Hf6Ga2B (P4/mmm)

Hf6Ga2B was modelled from Ti6Ga2C (P4/mmm; itself a constructed crystal) by replacing Ti by Hf, then replacing C by B.

Structure relaxed by r2SCAN in the program VASP. Relaxed separately: PBEsol (GPAW) and the machine-learned potential MACE-MPA-0.

Computing times, on virtual CPUs of a shared Intel Xeon server
Method | k-points | One run
r2SCAN (VASP) | 7×7×4 | not given
PBEsol (GPAW) | 7×7×4 | 1.9 min on 2 CPUs
MS2 (GPAW) | 7×7×4 | 4.9 min on 4 CPUs
MACE-MPA-0 | n/a | under 1 s on 1 CPU
One run is the wall time to compute the 9-atom cell from scratch, at fixed geometry with those k-points, plus any analysis of its bands, orbitals and charges, which differs between methods.

Optical values are for the mean permittivity over polarisations, from direct transitions, broadened by 0.1 eV or more, and lack excitons, local fields and phonons. They have a k-mesh of their own (12×12×6), which can leave them a few per cent off. Free electrons have Gaussian fillings of 0.2 eV here, and an assumed damping of 0.1 eV. In tests on known metals, the reflectance of orange or red light was typically 5 points off, but up to 30 in coloured ones such as copper and gold. In tests on known crystals, the index and extinction at 193 nm were typically 0.1 off, and at times 0.6. The density of states is a broadened average over interpolated bands, and can be 20% or more from the value at the Fermi level itself.

data_Hf6Ga2B
_symmetry_space_group_name_H-M 'P4/mmm'
_symmetry_Int_Tables_number 123
_cell_length_a 4.466
_cell_length_b 4.466
_cell_length_c 8.601
_cell_angle_alpha 90
_cell_angle_beta 90
_cell_angle_gamma 90
loop_
_atom_site_label
_atom_site_fract_x
_atom_site_fract_y
_atom_site_fract_z
B1 0 0 0
Hf1 0 0.5 0.5
Hf2 0 0.5 0
Hf3 0 0 0.2655
Ga1 0.5 0.5 0.2493

At 0 K, MACE-MPA-0 finds a vibration that is very soft or unstable.

Property | Method and value
Formation energy (eV/atom) | r2SCAN gives −0.317, PBEsol gives −0.294, MACE-MPA-0 gives −0.290
Volume per atom (Å³) | r2SCAN gives 19.07, PBEsol gives 18.84, MACE-MPA-0 gives 19.01
Reflectance at 589 nm (%) | r2SCAN gives 50.1, PBEsol gives 50.2
Refractive index at 589 nm | r2SCAN gives 3.89, PBEsol gives 3.89
Extinction coefficient at 193 nm | r2SCAN gives 2.42, PBEsol gives 2.18
Bulk modulus (GPa) | MACE-MPA-0 gives 124
Density of states at E_F (states/eV per atom) | r2SCAN gives 0.63, PBEsol gives 0.66

It has no band gap in r2SCAN, and the states at the Fermi level are mainly Hf d.